Relaxed structures: amorphous Co71W15B14

A learned potential made each cell by melting and quenching, and DFT then relaxed it at 0 K.

A cell of the glass, with its volume free (B14Co70W15), relaxed in r2SCAN:
99
Lattice="10.2287 0 0 0 10.2287 0 0 0 10.2287" pbc="T T T"
B 3.523 1.03 0.204
B 4.861 8.461 0.23
Co 8.931 8.528 0.21
Co 7.538 5.649 0.298
W 6.768 2.222 0.692
Co 5.168 0.234 0.922
B 9.437 5.043 0.945
Co 6.738 7.732 0.926
Co 5.411 4.848 1.043
Co 2.972 9.362 0.989
W 3.655 6.83 1.213
Co 4.416 2.467 1.264
W 2.789 4.278 1.281
Co 0.247 10.142 1.284
Co 0.942 6.006 1.413
Co 0.384 3.544 1.515
Co 9.079 1.77 1.561
Co 7.474 10.083 1.606
W 2.055 1.623 1.918
Co 8.002 3.998 2.03
Co 8.867 6.72 2.028
B 9.133 8.765 2.189
Co 1.281 8.156 2.319
W 5.201 8.687 2.644
B 2.429 5.863 2.897
Co 6.61 5.891 2.867
B 3.666 2.985 3.076
Co 5.871 3.537 3.104
W 5.095 1.128 3.257
Co 9.83 4.833 3.256
Co 3.002 9.754 3.28
Co 7.476 1.843 3.381
Co 4.261 5.177 3.372
Co 7.491 8.135 3.371
Co 8.849 0.082 3.469
Co 0.873 0.103 3.719
W 10.134 2.384 3.746
Co 1.934 3.918 3.696
Co 3.324 7.449 3.769
Co 9.758 8.186 4.019
Co 0.975 6.385 4.124
B 1.699 8.427 4.358
Co 2.799 1.571 4.453
Co 8.038 3.741 4.55
Co 8.301 6.043 4.547
W 5.568 7.193 4.929
W 6.779 9.997 4.92
Co 4.105 3.389 5.102
Co 6.044 4.739 5.208
Co 4.402 9.55 5.155
Co 2.835 5.575 5.271
Co 6.29 2.294 5.635
Co 0.229 4.536 5.557
Co 9.783 9.958 5.656
Co 1.992 9.898 5.75
Co 0.996 2.007 5.889
Co 8.699 1.848 5.974
Co 0.704 7.772 6.026
W 8.018 7.916 6.036
Co 3.189 7.693 6.247
Co 7.888 3.895 6.965
Co 5.591 0.493 7.115
W 3.292 1.348 7.116
W 2.437 3.883 7.064
Co 4.392 5.847 7.106
Co 6.69 5.944 7.085
Co 9.264 5.998 7.102
B 3.833 9.4 7.068
Co 4.977 3.392 7.303
Co 5.621 8.285 7.268
Co 7.979 10.119 7.299
Co 10.197 3.461 7.652
Co 0.131 0.72 7.756
W 1.497 6.243 7.756
Co 1.912 9.045 7.856
W 9.751 8.401 8.038
Co 7.04 2.035 8.151
B 8.955 2.043 8.178
B 1.477 2.174 8.177
B 8.118 5.28 8.57
Co 7.635 7.397 8.691
Co 3.432 7.533 8.887
Co 6.34 4.259 8.999
Co 4.131 9.759 8.99
Co 5.007 1.724 9.155
Co 3.612 5.053 9.156
Co 5.525 6.607 9.343
W 6.625 9.615 9.395
Co 1.931 0.446 9.475
Co 2.845 2.716 9.513
Co 1.068 4.388 9.601
Co 9.723 6.276 9.572
B 0.14 9.861 9.557
Co 8.634 0.712 9.654
Co 8.72 3.588 9.741
Co 0.376 2.067 9.909
B 4.686 3.57 9.885
B 2.061 6.175 9.953
Co 1.245 8.086 10.074

A cell of the glass, with its volume free (B14Co72W15), relaxed in r2SCAN:
101
Lattice="10.3207 0 0 0 10.3207 0 0 0 10.3207" pbc="T T T"
Co 2.429 3.673 0.034
Co 1.697 9.305 0.001
Co 1.448 1.466 0.218
Co 6.9 5.065 0.281
Co 4.949 6.543 0.27
Co 8.273 9.81 0.331
Co 2.328 7.064 0.461
Co 8.84 3.924 0.565
Co 4.83 4.082 0.612
Co 0.616 5.282 0.641
Co 9.302 1.707 0.754
Co 3.836 1.826 1.026
B 0.547 3.217 1.015
Co 4.143 9.725 0.973
W 7.463 7.399 1.24
Co 10.083 7.728 1.193
B 7.368 1.034 1.445
B 9.126 5.848 1.382
Co 0.125 10.081 1.522
B 2.334 0.344 1.646
Co 6.75 2.904 1.55
W 3.021 5.183 1.915
Co 6.371 9.707 1.933
Co 4.547 7.781 2.141
B 0.167 1.967 2.307
Co 2.359 8.72 2.394
Co 2.012 2.672 2.466
Co 7.656 4.989 2.491
Co 5.416 5.587 2.559
Co 1.102 6.454 2.691
Co 8.746 9.002 2.837
Co 4.312 3.187 2.913
W 10.094 4.319 2.876
Co 8.719 1.094 3.023
W 3.762 0.624 3.348
Co 6.267 1.426 3.336
Co 1.205 0.512 3.439
B 6.124 3.794 3.425
Co 9.031 6.658 3.393
Co 6.578 7.778 3.519
B 5.649 9.704 3.741
Co 7.911 3.287 4.09
W 0.57 8.454 4.067
Co 1.977 4.5 4.153
Co 2.834 6.811 4.277
Co 4.153 8.69 4.377
B 4.945 6.829 4.457
Co 7.452 9.848 4.513
W 10.31 2.393 4.582
Co 4.287 4.776 4.633
W 6.831 5.651 4.802
Co 9.619 0.032 5.048
W 2.704 2.276 5.048
Co 0.576 6.156 5.072
Co 5.308 2.575 5.156
Co 2.22 9.895 5.429
Co 7.541 1.582 5.497
W 8.678 7.769 5.543
Co 5.366 0.243 5.59
W 9.054 4.739 5.805
B 1.518 7.721 6.045
W 6.199 8.177 6.065
Co 6.613 3.861 6.536
Co 4.925 5.934 6.545
Co 0.725 1.12 6.648
W 1.059 3.88 6.559
Co 2.512 5.931 6.593
W 3.661 8.375 6.749
Co 3.889 3.757 6.856
Co 0.123 9.029 6.877
Co 3.815 1.039 6.979
Co 9.017 2.419 7.077
Co 8.278 10.288 7.112
Co 7.485 6.149 7.367
Co 10.04 6.571 7.406
Co 6.312 1.674 7.582
Co 5.489 9.81 7.983
Co 2.001 9.987 8.029
Co 2.129 2.061 8.252
B 2.517 4.011 8.345
Co 5.467 7.301 8.291
Co 1.751 7.665 8.253
Co 7.784 8.32 8.35
Co 8.084 4.145 8.491
Co 5.773 4.845 8.536
Co 1.252 5.443 8.777
Co 3.585 5.738 8.835
Co 10.166 0.643 8.86
B 7.234 10.237 8.933
W 4.415 2.707 9.006
W 0.147 3.279 9.058
Co 8.042 1.826 9.179
Co 9.927 8.673 9.19
Co 3.739 8.37 9.338
Co 3.639 0.43 9.369
B 6.947 6.712 9.437
Co 8.97 6.207 9.594
B 6.554 3.156 9.786
B 0.534 7.017 9.773
Co 6.04 8.776 10.085
Co 6.016 0.979 10.195

A cell of the glass, with its volume free (B14Co70W15), relaxed in r2SCAN:
99
Lattice="10.2248 0 0 0 10.2248 0 0 0 10.2248" pbc="T T T"
Co 8.249 5.619 0.04
B 8.992 2.024 0.152
B 6.125 6.247 0.27
Co 1.919 7.414 0.266
B 7.166 9.326 0.425
Co 4.982 4.575 0.553
W 2.93 0.938 0.842
Co 5.064 1.982 0.771
Co 9.493 7.561 1.116
Co 0.402 5.363 1.18
Co 4.491 7.183 1.215
Co 2.848 5.369 1.344
Co 5.322 9.585 1.299
Co 7.292 1.159 1.428
B 6.895 4.98 1.366
Co 1.263 3.135 1.451
Co 6.981 7.601 1.512
Co 0.766 9.371 1.504
Co 10.015 1.259 1.688
W 8.811 3.535 1.848
Co 2.997 8.852 1.861
Co 8.584 9.478 2.095
Co 3.508 3.069 2.365
W 6.137 3.257 2.597
Co 8.23 5.918 2.616
Co 1.221 7.064 2.552
Co 5.671 5.763 2.814
B 5.489 7.785 2.942
Co 2.304 0.941 3.121
Co 5.121 1.007 3.079
Co 2.078 4.74 3.439
Co 3.347 6.785 3.398
Co 6.698 9.354 3.373
Co 10.096 5.198 3.568
Co 9.454 7.752 3.592
Co 10.185 10.136 3.684
W 8.068 1.383 3.812
W 0.226 2.59 3.837
Co 4.265 9.157 3.799
Co 1.883 8.886 3.902
B 4.277 2.405 4.149
Co 8 3.934 4.23
Co 4.403 4.432 4.282
Co 7.116 7.118 4.286
Co 2.484 2.816 4.818
B 6.28 0.415 4.887
B 1.337 0.846 4.885
Co 4.915 6.855 4.92
Co 6.077 2.492 5.029
W 1.024 6.855 5.263
W 8.41 9.136 5.39
B 9.766 0.878 5.479
Co 0.908 4.353 5.546
W 3.415 0.476 5.577
W 8.74 5.791 5.692
Co 5.775 8.857 5.735
Co 3.185 8.187 5.899
Co 0.861 9.31 5.951
Co 9.386 2.821 6.08
W 6.021 4.986 6.097
B 7.59 3.406 6.151
W 3.057 5.377 6.177
Co 7.73 1.142 6.345
Co 4.162 2.892 6.338
Co 1.245 1.572 6.746
Co 5.546 0.83 6.78
Co 7.121 7.27 6.961
Co 9.695 7.748 7.201
Co 4.747 6.948 7.302
Co 9.689 0.06 7.538
Co 0.311 5.252 7.487
Co 6.274 2.935 7.646
Co 4.551 9.237 7.706
B 0.074 3.045 7.765
Co 2.048 3.492 7.766
Co 7.443 9.436 7.768
Co 8.357 4.271 7.883
Co 2.02 7.354 7.899
Co 2.151 9.798 7.881
B 8.544 6.236 8.063
Co 4.293 4.427 8.181
W 3.686 1.521 8.395
Co 8.56 1.948 8.395
Co 6.413 5.569 8.608
Co 0.243 8.806 9.226
W 6.178 0.694 9.259
B 5.08 2.995 9.339
Co 2.006 5.265 9.275
Co 0.024 6.514 9.331
Co 8.164 7.846 9.345
W 0.868 1.387 9.385
Co 3.967 6.444 9.364
Co 5.886 8.079 9.449
Co 10.072 3.801 9.614
Co 3.738 8.959 9.775
Co 8.814 0.011 9.95
W 7.175 3.327 9.999
B 1.869 9.558 9.96
Co 2.983 3.294 10.084

A cell of the glass, with its volume free (B14Co72W15), relaxed in r2SCAN:
101
Lattice="10.2988 0 0 0 10.2988 0 0 0 10.2988" pbc="T T T"
Co 5.554 8.951 0.133
Co 0.536 0.363 0.196
Co 7.288 7.413 0.255
Co 6.33 4.925 0.454
Co 9.409 8.684 0.513
Co 0.039 4.199 0.631
B 2.581 7.11 0.59
Co 4.59 6.815 1.026
Co 8.266 3.049 1.225
Co 6.093 0.618 1.251
Co 1.679 8.917 1.251
Co 8.381 5.609 1.416
B 7.51 9.159 1.4
B 6.16 2.914 1.511
Co 8.649 0.555 1.59
Co 2.546 5.23 1.574
W 0.436 6.706 1.557
Co 3.869 9.18 1.732
Co 0.104 1.996 1.901
Co 2.064 0.769 2.011
Co 4.25 1.916 2.03
Co 4.666 4.327 2.007
Co 1.947 3.207 2.369
Co 5.983 8.401 2.406
Co 8.368 7.634 2.556
Co 10.253 9.33 2.822
Co 7.156 4.141 2.913
Co 2.668 7.182 2.868
Co 7.049 1.731 3.044
W 9.964 4.486 3.032
B 8.867 2.531 3.07
W 5.938 6.172 3.136
B 3.404 3.729 3.532
Co 7.539 9.78 3.563
W 4.983 0.062 3.677
Co 2.409 9.416 3.848
B 1.007 0.594 3.927
Co 2.942 1.622 3.885
Co 0.241 7.02 4.009
Co 9.304 0.938 4.147
Co 1.777 5.043 4.073
W 5.384 3.037 4.286
Co 8.345 5.783 4.285
B 9.001 8.408 4.297
Co 4.436 8 4.352
Co 0.753 2.678 4.491
Co 4.061 5.425 4.529
Co 6.998 7.762 4.723
Co 8.303 3.266 4.841
Co 0.322 9.298 5.343
Co 7.065 1.219 5.4
W 2.256 7.261 5.428
Co 3.176 3.236 5.509
B 5.356 6.645 5.49
Co 6.577 4.943 5.582
B 3.652 9.405 5.626
Co 4.45 1.159 5.706
Co 10.127 4.676 5.758
Co 5.904 9.484 5.941
W 2.036 0.797 6.037
Co 9.101 7.2 5.975
Co 8.382 9.54 6.003
W 9.737 1.771 6.498
Co 2.112 4.953 6.491
B 1.419 2.925 6.572
Co 5.827 2.862 6.731
Co 4.407 7.863 6.922
Co 4.497 5.197 6.971
Co 6.755 6.957 6.996
B 0.055 8.277 7.123
B 5.577 0.865 7.233
Co 2.006 8.82 7.231
Co 8.04 3.258 7.309
Co 8.552 5.478 7.408
Co 0.538 6.384 7.513
Co 7.577 0.756 7.682
Co 3.785 10.217 7.69
W 3.71 2.617 7.936
Co 2.935 6.583 8.118
Co 6.242 8.951 8.2
W 9.947 10.122 8.215
W 0.313 3.905 8.257
Co 8.518 8.012 8.315
Co 1.446 1.456 8.378
B 2.606 4.54 8.417
Co 6.227 4.531 8.384
B 7.387 6.136 8.995
Co 5.374 6.79 9.029
Co 5.463 0.673 9.178
W 1.034 8.046 9.335
Co 8.418 4.344 9.527
Co 3.528 8.416 9.469
Co 9.498 2.054 9.554
W 7.007 2.373 9.594
Co 1.528 5.622 9.739
Co 9.477 6.354 9.666
Co 4.003 4.949 9.79
Co 7.758 10.05 9.785
W 3.188 0.558 10.076
Co 4.781 2.799 10.225
W 2.133 3.039 10.243
